Relaxed surfaces of PtMgZnO4 (Imma)

Miller indices refer to the conventional cell with roughly a = 5.9 Å, b = 6.1 Å, c = 8.6 Å. A slab's termination, or an adsorbate's site, needn't be the most stable one. Unless it was free, the lattice is the bulk crystal's, which may come from another functional.

A (101) slab (12 Mg, 48 O, 12 Pt and 12 Zn atoms), relaxed in r2SCAN:
84
Lattice="6.011 0 0 -0.2317 10.5417 0 0 0 28.8745" pbc="T T F"
Mg 1.301 6.141 7.361
O 2.708 5.34 8.327
O 1.26 7.743 8.347
O 4.385 2.469 8.434
Zn 4.239 4.262 8.367
O -0.097 5.295 8.416
Zn 1.183 9.653 8.41
O 5.59 10.518 8.422
O 3.063 0.026 8.524
O 1.479 2.663 8.532
O 4.328 7.897 8.551
Mg 5.912 1.684 9.437
Pt 2.922 1.726 9.572
Pt 1.356 4.351 9.58
Mg 2.799 7.034 9.61
Pt 5.784 7.009 9.587
Pt 4.243 9.63 9.578
O 4.406 0.824 10.659
O 1.401 0.978 10.72
O 0.003 3.415 10.713
O 2.782 3.46 10.68
O 1.273 6.101 10.663
O 4.313 6.248 10.726
O 5.675 8.672 10.698
O 2.841 8.677 10.751
Zn 4.498 4.424 11.362
Zn 1.356 9.727 11.356
Mg 1.354 2.557 11.985
Mg 4.237 7.876 12.012
Zn 4.261 0.742 12.674
Zn 1.142 6.018 12.706
O 5.957 1.748 13.321
O 2.726 1.761 13.268
O 1.295 4.173 13.263
O 2.835 7.018 13.326
O 5.613 7.038 13.275
O 4.188 9.454 13.285
O 4.357 4.362 13.358
O 1.234 9.629 13.372
Pt 1.365 0.808 14.437
Mg 2.809 3.44 14.428
Pt 5.817 3.442 14.432
Pt 4.255 6.079 14.437
Pt 2.692 8.717 14.442
Mg 5.701 8.719 14.446
O 1.264 2.53 15.503
O 5.675 5.141 15.548
O 4.153 7.797 15.517
O 4.321 2.704 15.59
O 2.897 5.121 15.6
O 1.203 7.985 15.612
O -0.228 10.398 15.607
O 2.553 10.411 15.554
Zn 4.48 0.875 16.201
Zn 1.357 6.141 16.169
Mg 4.273 4.283 16.863
Mg 1.145 9.602 16.889
Zn 1.143 2.432 17.518
Zn 4.012 7.735 17.513
O 5.668 3.482 18.124
O 4.196 5.911 18.149
O 1.33 0.639 18.155
O 4.336 0.793 18.215
O 2.835 3.487 18.177
O 1.226 6.057 18.211
O 2.496 8.743 18.162
O 5.728 8.698 18.194
Pt 4.267 2.529 19.297
Pt 2.726 5.15 19.288
Mg 5.711 5.124 19.265
Pt 1.142 7.807 19.295
Pt 5.587 10.433 19.302
Mg 2.597 10.474 19.437
O 4.182 4.261 20.324
O 1.02 9.496 20.343
O 5.678 1.591 20.35
O 4.124 9.69 20.44
O 2.92 1.641 20.453
Zn 1.316 2.506 20.464
O 1.238 4.415 20.528
O 5.802 6.819 20.548
O 2.596 6.863 20.459
Zn 4.271 7.896 20.508
Mg 1.198 6.018 21.513

A (101) slab (6 Mg, 24 O, 6 Pt and 6 Zn atoms), relaxed in r2SCAN with the first 14 atoms held:
42
Lattice="6.011 0 0 -2.8896 5.2709 0 0 0 28.1576" pbc="T T F"
Mg 0.205 5.218 12.011
Zn 3.315 3.376 12.728
O 3.15 1.541 13.28
O -1.166 4.404 13.28
O 1.619 4.381 13.327
O 0.088 1.728 13.352
Mg 1.64 0.808 14.437
Pt 4.646 0.808 14.437
Pt 0.195 3.444 14.437
O -1.228 2.507 15.547
O 0.303 5.16 15.523
O 0.131 0.076 15.594
O 1.557 2.484 15.594
Zn 3.087 3.512 16.146
Mg 3.156 3.471 7.21
Zn 0.194 1.665 8.243
O 1.767 2.671 8.306
O 3.189 5.072 8.306
O 4.544 2.649 8.39
O 0.128 5.263 8.519
Pt 3.108 1.706 9.558
Pt -1.331 4.361 9.558
Mg 1.658 4.358 9.565
O 3.189 3.451 10.629
O 1.666 0.793 10.668
O 4.479 0.772 10.701
O 0.147 3.608 10.701
Zn -0.049 1.809 11.405
Mg 0.184 1.671 16.899
Zn 0.406 5.099 17.618
O 1.621 0.82 18.15
O 4.831 0.843 18.124
O 0.254 3.265 18.124
O 3.233 3.425 18.162
Pt 1.757 2.52 19.269
Pt -2.694 5.155 19.269
Mg -1.263 2.528 19.385
O 0.323 1.589 20.296
O 1.867 4.234 20.287
O 3.205 1.763 20.36
O -1.335 4.249 20.36
Zn 0.225 5.206 20.573

A (001) slab (12 Mg, 48 O, 12 Pt and 12 Zn atoms), relaxed in r2SCAN with the first 28 atoms held:
84
Lattice="6.1257 0 0 0 11.8249 0 0 0 25.8191" pbc="T T F"
Zn 4.594 2.956 11.404
Zn 4.594 8.869 11.404
O 0.132 0 12.174
O 2.931 0 12.174
O 0.132 5.912 12.174
O 2.931 5.912 12.174
Mg 1.531 1.478 12.272
Mg 1.531 4.434 12.272
Mg 1.531 7.391 12.272
Mg 1.531 10.347 12.272
O 0.132 2.956 12.37
O 2.931 2.956 12.37
O 0.132 8.869 12.37
O 2.931 8.869 12.37
Zn 4.594 0 13.14
Zn 4.594 5.912 13.14
O 1.531 1.618 14.372
O 4.594 1.618 14.415
Pt 0 2.956 14.394
Pt 3.063 2.956 14.394
O 1.531 4.294 14.372
O 4.594 4.294 14.415
O 1.531 7.531 14.372
O 4.594 7.531 14.415
Pt 0 8.869 14.394
Pt 3.063 8.869 14.394
O 1.531 10.207 14.372
O 4.594 10.207 14.415
O 3.083 2.955 7.81
O 6.106 2.955 7.81
O 3.083 8.868 7.81
O 6.106 8.868 7.81
O 3.097 0 8.109
O 6.092 0 8.109
Mg 4.594 1.576 8.068
Zn 1.531 1.651 8.082
Zn 1.531 4.257 8.085
Mg 4.594 4.335 8.068
O 3.097 5.912 8.109
O 6.092 5.912 8.109
Mg 4.594 7.488 8.068
Zn 1.531 7.564 8.082
Zn 1.531 10.169 8.085
Mg 4.594 10.248 8.068
O 1.531 1.303 10.142
O 4.594 1.345 10.12
O 1.531 4.609 10.142
O 4.594 4.567 10.12
O 1.531 7.216 10.142
O 4.594 7.257 10.12
O 1.531 10.521 10.142
O 4.594 10.479 10.12
Pt 3.066 0 10.16
Pt 6.123 0 10.16
Pt 3.066 5.912 10.16
Pt 6.123 5.912 10.16
Zn 1.531 0 15.604
Zn 1.531 5.912 15.604
O 3.169 2.956 16.406
O 6.019 2.956 16.406
O 3.169 8.869 16.406
O 6.019 8.869 16.406
O 3.208 0 16.575
O 5.981 0 16.575
Mg 4.594 1.537 16.552
Mg 4.594 4.376 16.552
O 3.208 5.913 16.575
O 5.981 5.913 16.575
Mg 4.594 7.449 16.552
Mg 4.594 10.288 16.552
Zn 1.531 2.956 17.508
Zn 1.531 8.869 17.508
Pt 0.002 0 18.531
Pt 3.061 0 18.531
Pt 0.002 5.913 18.531
Pt 3.061 5.913 18.531
O 1.531 1.299 18.61
O 4.594 1.279 18.558
O 1.531 4.614 18.61
O 4.594 4.634 18.558
O 1.531 7.211 18.61
O 4.594 7.191 18.558
O 1.531 10.526 18.61
O 4.594 10.547 18.558

A (211) slab (10 Mg, 40 O, 10 Pt and 10 Zn atoms), relaxed in r2SCAN with the first 24 atoms held:
70
Lattice="6.011 0 0 -2.8715 10.066 0 0 0 26.9918" pbc="T T F"
Zn 3.333 4.553 11.232
Mg 1.658 1.48 11.492
Pt 4.664 1.48 11.492
Mg 0.223 6.513 11.492
Zn 3.123 8.472 11.751
O 3.21 0.151 12
O 0.149 0.28 12.152
O 1.637 5.145 12.241
O -1.148 5.187 12.211
Pt 0.214 3.789 12.762
O 1.575 2.39 13.313
O 4.801 2.433 13.283
O 0.278 7.297 13.372
O 3.228 7.427 13.524
Zn 0.444 9.171 13.772
Mg 0.205 1.065 14.032
Mg -1.231 6.098 14.032
Pt 1.774 6.098 14.032
Zn 3.105 3.024 14.292
O 0.321 4.769 14.54
O 3.27 4.898 14.692
O -1.253 9.763 14.781
O 1.973 9.805 14.751
Pt 3.335 8.407 15.302
O -1.616 5.972 7.273
Pt 3.621 4.434 7.944
O 4.637 2.844 8.077
O 2 3.257 8.285
O 3.134 8.134 8.332
O 0.083 8.231 8.494
Mg 1.637 7.004 8.941
Mg 3.126 1.844 8.953
Pt -1.378 6.959 8.951
Zn -2.678 9.811 9.035
Zn 0.311 3.784 9.07
O 3.074 5.656 9.431
O 0.158 5.706 9.515
O 1.763 0.565 9.64
O 4.514 0.504 9.707
Pt 0.224 9.209 10.234
O 3.194 2.676 10.82
O 1.583 7.829 10.797
O -1.199 7.89 10.778
O 0.111 2.81 10.977
O 1.911 7.055 15.816
O 0.228 1.849 15.943
O -1.302 7.015 15.859
O 3.215 1.946 16.04
Zn 0.496 3.724 16.233
Pt 1.74 0.644 16.562
Mg 4.729 0.603 16.615
Mg 3.326 5.739 16.571
Zn 0.237 7.563 16.926
O -2.569 9.374 17.067
O 1.988 4.38 17.233
O 4.746 4.319 17.323
O 0.336 9.487 17.279
Pt 3.305 2.98 17.831
O 1.855 1.689 18.309
O 4.558 1.49 18.535
O 3.409 6.507 18.499
O 0.379 6.557 18.614
Zn -2.034 8.236 18.916
Pt -1.054 5.257 19.036
Mg 3.017 0.224 19.123
Zn 0.149 2.311 19.125
Mg 1.855 5.264 19.06
O 3.427 4.01 19.539
O 0.386 4.078 19.717
O -1.34 9.495 19.949

A (110) slab (12 Mg, 48 O, 12 Pt and 12 Zn atoms), relaxed in r2SCAN:
84
Lattice="8.488 0 0 0 8.5136 0 0 0 27.0824" pbc="T T F"
Zn 6.08 8.009 8.02
O 6.28 2.073 8.054
O 4.341 4.039 8.132
O 1.975 6.477 8.083
O 8.352 8.33 8.115
Mg 6.359 4.091 8.249
O 4.219 0.028 8.326
O 2.284 1.909 8.301
Pt 4.252 2.102 8.29
O 6.485 6.166 8.257
Pt 0.03 6.335 8.311
Mg 1.968 8.47 8.27
O 8.452 4.324 8.397
Zn 2.927 5.052 8.975
Zn 7.413 1.146 9.309
O 4.221 1.86 10.247
Mg 2.113 2.042 10.295
O 6.444 4.164 10.273
Mg 6.261 6.165 10.332
O 8.37 6.155 10.267
O 6.234 8.259 10.307
Pt 4.195 8.354 10.347
O 2.174 8.472 10.294
O 2.008 4.088 10.422
Pt 8.473 4.144 10.379
O 0.066 2.139 10.496
O 4.203 6.345 10.455
Zn 5.491 3.024 11.465
Zn 1.256 7.285 11.462
O 2.023 2.022 12.383
O 0.025 3.939 12.441
O 6.246 6.244 12.361
O 4.245 8.187 12.378
Mg 6.359 8.279 12.424
Pt 0.003 1.916 12.498
Mg 2.105 4.062 12.466
Pt 4.215 6.164 12.473
O 6.463 1.789 12.558
O 4.199 4.132 12.57
O 2.196 6.085 12.611
O 8.449 8.39 12.57
Zn 2.974 0.805 13.538
Zn 7.218 5.052 13.545
O 8.443 1.726 14.513
O 2.219 4.068 14.524
O 4.205 5.981 14.512
O 6.44 8.286 14.471
Mg 6.349 1.796 14.616
O 4.269 1.918 14.641
Pt 4.247 3.942 14.584
Pt 8.459 8.207 14.61
O 6.267 3.835 14.699
Mg 2.115 6.092 14.659
O 0.001 6.184 14.705
O 2.002 8.127 14.721
Zn 1.247 2.833 15.618
Zn 5.5 7.086 15.62
O 4.31 3.719 16.587
O 8.447 8.026 16.627
Pt 4.229 1.713 16.703
O 6.252 1.77 16.66
Pt 8.439 6.017 16.735
O 2.2 1.694 16.81
Mg 6.357 3.815 16.788
O 8.465 3.997 16.835
O 6.418 5.899 16.788
O 1.99 6.112 16.775
Mg 2.017 8.206 16.751
O 4.126 8.216 16.815
Zn 3.169 4.712 17.774
Zn 7.171 0.805 18.107
O 4.208 1.534 18.685
Mg 2.115 1.766 18.833
Pt 0.008 3.755 18.793
O 6.528 3.949 18.782
O 8.463 5.829 18.756
Mg 6.212 5.902 18.813
Pt 4.274 8.036 18.772
O 2.241 8.205 18.826
O 0.097 1.819 18.95
O 2.036 3.784 19.029
O 4.108 6.041 18.968
O 6.219 7.894 18.999
Zn 1.836 6.362 19.062
